Relaxed structures: Pm-3n Mo3Ga(100) on P63/mmc CrSb(0001)

3 cells of Mo3Ga(100) on 5 of CrSb(0001), with [011] along [1-100]; the film is strained by +3.3% and −0.6% in the plane and −0.4% along its normal. The learned potential PET-MAD placed the film on the substrate, for up to three pairs of terminations. DFT then relaxed up to 6 Å on each side of the interface, with the rest of the substrate held and the rest of the film rigid, and the same atoms of each slab alone.

The interface (25 Cr, 15 Ga, 45 Mo and 25 Sb atoms), relaxed in r2SCAN+rVV10:
110
Lattice="0 7.207 0 -10.4024 -3.6035 0 0 0 38.4" pbc="T T F"
Sb -8.322 -2.402 6.92
Sb -6.241 1.201 6.92
Sb -2.08 1.201 6.92
Sb -4.161 4.805 6.92
Sb 0 4.805 6.92
Cr -8.322 0 8.295
Cr -4.161 0 8.295
Cr 0 0 8.295
Cr -6.241 3.603 8.295
Cr -2.08 3.603 8.295
Sb -6.241 -1.201 9.67
Sb -8.322 2.402 9.67
Sb -4.161 2.402 9.67
Sb 0 2.402 9.67
Sb -2.08 6.006 9.67
Cr -8.322 0 11.045
Cr -4.161 0 11.045
Cr 0 0 11.045
Cr -6.241 3.603 11.045
Cr -2.08 3.603 11.045
Sb -8.322 -2.402 12.421
Sb -6.241 1.201 12.421
Sb -2.08 1.201 12.421
Sb -4.161 4.805 12.421
Sb 0 4.805 12.421
Cr -8.322 0 13.796
Cr -4.161 0 13.796
Cr 0 0 13.796
Cr -6.241 3.603 13.796
Cr -2.08 3.603 13.796
Sb -4.143 2.443 15.149
Sb -10.381 -1.204 15.19
Sb -6.25 -1.199 15.169
Sb -8.329 2.366 15.182
Sb -2.098 6.004 15.154
Cr -4.172 0.091 16.535
Cr -6.252 3.577 16.518
Cr -0.043 7.103 16.518
Cr -1.989 3.662 16.645
Cr -8.304 -0.101 16.68
Sb -4.239 4.899 17.803
Sb -1.978 1.181 17.894
Sb -6.261 1.275 18.01
Sb -8.443 4.259 18.138
Sb -9.942 0.234 19.002
Cr -6.207 3.684 19.295
Cr -0.206 6.644 19.301
Cr -7.328 -0.833 19.417
Cr -4.048 0.381 19.367
Cr -2.156 4.586 19.446
Mo -8.083 2.001 20.297
Mo -1.237 1.938 20.445
Mo -4.68 5.429 20.469
Mo -8.951 -0.729 21.644
Ga -6.312 0.185 21.616
Ga -9.798 3.807 21.629
Mo -7.226 -2.487 21.726
Mo -5.481 2.826 21.744
Ga -2.922 3.729 21.702
Mo -0.327 4.74 21.652
Mo -2.046 6.469 21.65
Mo -3.746 1.095 21.853
Mo -8.072 1.976 22.802
Mo -1.152 1.965 22.864
Mo -4.639 5.546 22.922
Mo -8.968 -2.531 24.11
Mo -7.22 -0.741 24.1
Ga -9.811 0.171 24.089
Mo -5.504 1.06 24.13
Mo -3.75 2.861 24.147
Ga -6.372 3.751 24.135
Mo -2.01 4.667 24.11
Mo -0.274 6.468 24.092
Ga -2.865 0.138 24.16
Mo -8.105 1.965 25.313
Mo -1.143 1.975 25.326
Mo -4.632 5.563 25.341
Mo -8.961 -0.741 26.559
Ga -6.359 0.166 26.56
Mo -3.754 1.071 26.559
Mo -5.493 2.862 26.559
Ga -9.826 3.77 26.56
Ga -2.892 3.77 26.56
Mo -7.221 4.675 26.559
Mo -0.287 4.675 26.559
Mo -2.026 6.465 26.559
Mo -8.092 1.969 27.805
Mo -1.157 1.969 27.805
Mo -4.624 5.572 27.805
Ga -9.826 0.167 28.905
Ga -2.891 0.167 28.905
Ga -6.358 3.77 28.905
Mo -8.962 -2.545 29.007
Mo -7.224 -0.726 29.008
Mo -5.494 1.058 29.007
Mo -3.757 2.878 29.008
Mo -2.027 4.662 29.007
Mo -0.289 6.481 29.008
Mo -8.095 1.971 30.332
Mo -1.16 1.971 30.332
Mo -4.628 5.575 30.332
Mo -8.962 -0.744 31.175
Mo -3.75 1.077 31.176
Mo -5.495 2.859 31.175
Mo -7.218 4.68 31.176
Mo -0.283 4.68 31.176
Mo -2.027 6.463 31.175
Ga -6.361 0.171 31.52
Ga -9.828 3.775 31.52
Ga -2.893 3.775 31.52

The strained slab of Pm-3n Mo3Ga(100) alone (15 Ga and 45 Mo atoms), relaxed in r2SCAN+rVV10:
60
Lattice="0 7.207 0 -10.4024 -3.6035 0 0 0 24" pbc="T T F"
Mo -1.533 1.193 6.522
Mo -4.226 5.556 6.537
Mo -8.126 1.541 6.579
Ga -6.326 -0.225 7.477
Ga -9.787 3.437 7.481
Ga -2.854 3.394 7.486
Mo -3.74 0.709 7.71
Mo -5.529 2.484 7.728
Mo -0.178 4.325 7.723
Mo -1.989 6.079 7.708
Mo -8.894 -1.096 7.756
Mo -7.216 4.299 7.751
Mo -1.121 1.616 8.804
Mo -4.603 5.173 8.816
Mo -8.06 1.6 8.858
Mo -8.936 -2.919 10.058
Mo -7.189 -1.093 10.059
Ga -9.795 -0.207 10.117
Ga -2.86 -0.204 10.101
Mo -5.476 0.703 10.071
Mo -3.711 2.491 10.051
Ga -6.328 3.402 10.119
Mo -2.01 4.304 10.053
Mo -0.243 6.091 10.067
Mo -8.064 1.597 11.329
Mo -1.13 1.588 11.314
Mo -4.588 5.211 11.319
Mo -8.929 -1.112 12.523
Ga -6.328 -0.204 12.524
Mo -3.723 0.701 12.523
Mo -5.462 2.491 12.523
Ga -9.795 3.399 12.524
Ga -2.86 3.399 12.524
Mo -7.19 4.304 12.523
Mo -0.255 4.304 12.523
Mo -1.994 6.095 12.523
Mo -8.06 1.598 13.768
Mo -1.126 1.598 13.768
Mo -4.593 5.202 13.768
Ga -9.794 -0.204 14.869
Ga -2.86 -0.204 14.869
Ga -6.327 3.4 14.869
Mo -8.931 -2.916 14.971
Mo -7.193 -1.096 14.972
Mo -5.463 0.688 14.971
Mo -3.725 2.507 14.972
Mo -1.996 4.291 14.971
Mo -0.258 6.111 14.972
Mo -8.064 1.601 16.296
Mo -1.129 1.601 16.296
Mo -4.596 5.204 16.296
Mo -8.931 -1.115 17.139
Mo -3.719 0.706 17.14
Mo -5.463 2.489 17.139
Mo -7.186 4.31 17.14
Mo -0.251 4.31 17.14
Mo -1.996 6.092 17.139
Ga -6.33 -0.199 17.484
Ga -9.797 3.404 17.484
Ga -2.862 3.404 17.484

The interface (25 Cr, 15 Ga, 45 Mo and 25 Sb atoms), relaxed in r2SCAN+rVV10:
110
Lattice="0 7.207 0 -10.4024 -3.6035 0 0 0 38.4" pbc="T T F"
Sb -8.322 -2.402 6.761
Sb -6.241 1.201 6.761
Sb -2.08 1.201 6.761
Sb -4.161 4.805 6.761
Sb 0 4.805 6.761
Cr -8.322 0 8.136
Cr -4.161 0 8.136
Cr 0 0 8.136
Cr -6.241 3.603 8.136
Cr -2.08 3.603 8.136
Sb -6.241 -1.201 9.511
Sb -8.322 2.402 9.511
Sb -4.161 2.402 9.511
Sb 0 2.402 9.511
Sb -2.08 6.006 9.511
Cr -8.322 0 10.887
Cr -4.161 0 10.887
Cr 0 0 10.887
Cr -6.241 3.603 10.887
Cr -2.08 3.603 10.887
Sb -8.322 -2.402 12.262
Sb -6.241 1.201 12.262
Sb -2.08 1.201 12.262
Sb -4.161 4.805 12.262
Sb 0 4.805 12.262
Cr -8.322 0 13.637
Cr -4.161 0 13.637
Cr 0 0 13.637
Cr -6.241 3.603 13.637
Cr -2.08 3.603 13.637
Sb -8.277 2.409 15.036
Sb -0.002 2.438 14.968
Sb -2.119 6.03 15.015
Sb -6.211 -1.259 15.063
Sb -4.201 2.384 15.051
Cr -10.379 -3.509 16.268
Cr -8.247 -0.069 16.393
Cr -2.159 3.616 16.363
Cr -4.184 -0.064 16.536
Cr -6.238 3.562 16.623
Sb -10.372 1.255 17.294
Sb -2.069 1.255 17.663
Sb -8.484 -2.398 18.083
Sb -6.202 1.1 18.104
Sb -4.057 4.568 18.366
Cr -0.255 6.972 18.85
Cr -8.685 0.14 19.026
Cr -1.368 3.598 19.128
Cr -3.712 -0.057 19.446
Cr -6.597 3.502 19.475
Ga -1.824 1.654 20.837
Mo -9.579 -2.699 20.93
Ga -5.309 -1.779 20.899
Mo -6.185 0.889 20.904
Ga -8.75 1.865 20.912
Mo -4.387 2.662 20.953
Mo -2.768 4.513 21.04
Mo -7.804 -0.966 21.081
Mo -0.959 6.222 21.071
Mo -0.103 3.544 21.9
Mo -3.58 -0.016 22.031
Mo -6.985 3.563 22.033
Mo -7.895 0.849 23.333
Mo -0.955 0.866 23.324
Ga -5.297 1.755 23.336
Mo -9.611 2.67 23.336
Mo -2.682 2.665 23.309
Mo -4.433 4.459 23.317
Ga -8.782 -1.858 23.376
Mo -6.149 -0.939 23.352
Ga -1.82 5.359 23.398
Mo -3.555 -0.029 24.517
Mo -7.019 3.559 24.515
Mo -0.081 3.568 24.475
Mo -9.618 -2.747 25.769
Mo -7.89 -0.933 25.769
Mo -6.151 0.857 25.769
Ga -8.753 1.763 25.768
Ga -1.818 1.763 25.768
Mo -4.423 2.67 25.769
Mo -2.683 4.46 25.769
Ga -5.286 5.366 25.768
Mo -0.955 6.274 25.769
Mo -3.555 -0.035 26.963
Mo -7.022 3.569 26.963
Mo -0.087 3.569 26.963
Ga -8.748 -1.836 28.187
Mo -6.145 -0.934 28.217
Mo -7.886 0.861 28.228
Mo -0.951 0.861 28.228
Ga -5.28 1.768 28.187
Mo -9.613 2.669 28.217
Mo -2.678 2.669 28.217
Mo -4.418 4.464 28.228
Ga -1.813 5.371 28.187
Mo -3.548 -0.033 29.474
Mo -7.016 3.57 29.474
Mo -0.081 3.57 29.474
Mo -9.605 -2.736 30.586
Mo -7.916 -0.923 30.591
Mo -6.138 0.867 30.586
Mo -4.448 2.681 30.591
Mo -2.671 4.471 30.586
Mo -0.981 6.285 30.591
Ga -8.742 1.773 30.727
Ga -1.807 1.773 30.727
Ga -5.274 5.376 30.727
Mo -10.292 -0.19 31.747
Mo -3.357 -0.19 31.747
Mo -6.825 3.413 31.747

The strained slab of Pm-3n Mo3Ga(100) alone (15 Ga and 45 Mo atoms), relaxed in r2SCAN+rVV10:
60
Lattice="0 7.207 0 -10.4024 -3.6035 0 0 0 24" pbc="T T F"
Ga -5.261 -1.759 6.516
Ga -8.728 1.844 6.516
Ga -1.793 1.844 6.516
Mo -9.575 -2.723 6.801
Mo -7.883 -0.799 6.801
Mo -6.108 0.881 6.801
Mo -4.416 2.804 6.801
Mo -2.64 4.484 6.801
Mo -0.948 6.408 6.801
Mo -3.522 0.039 7.674
Mo -6.99 3.643 7.674
Mo -0.055 3.643 7.674
Ga -8.731 -1.76 9.102
Mo -6.116 -0.861 9.053
Mo -7.877 0.943 9.051
Mo -0.942 0.943 9.051
Ga -5.263 1.843 9.102
Mo -9.584 2.743 9.053
Mo -2.649 2.743 9.053
Mo -4.409 4.546 9.051
Ga -1.796 5.447 9.102
Mo -3.533 0.042 10.23
Mo -7 3.645 10.23
Mo -0.065 3.645 10.23
Mo -9.595 -2.668 11.493
Ga -5.263 -1.762 11.492
Mo -7.867 -0.854 11.493
Mo -6.128 0.936 11.493
Ga -8.73 1.842 11.492
Ga -1.795 1.842 11.492
Mo -4.4 2.75 11.493
Mo -2.66 4.539 11.493
Mo -0.932 6.353 11.493
Mo -3.532 0.044 12.687
Mo -6.999 3.648 12.687
Mo -0.064 3.648 12.687
Ga -8.725 -1.757 13.911
Mo -6.122 -0.855 13.941
Ga -5.257 1.847 13.911
Mo -9.59 2.748 13.941
Mo -2.655 2.748 13.941
Ga -1.79 5.45 13.911
Mo -7.863 0.94 13.952
Mo -0.928 0.94 13.952
Mo -4.395 4.543 13.952
Mo -3.526 0.046 15.198
Mo -6.993 3.649 15.198
Mo -0.058 3.649 15.198
Mo -9.582 -2.657 16.31
Mo -7.893 -0.844 16.315
Mo -6.115 0.946 16.31
Mo -4.425 2.76 16.315
Mo -2.647 4.55 16.31
Mo -0.958 6.364 16.315
Ga -5.251 -1.752 16.451
Ga -8.719 1.852 16.451
Ga -1.784 1.852 16.451
Mo -10.269 -0.111 17.472
Mo -3.334 -0.111 17.472
Mo -6.802 3.492 17.472
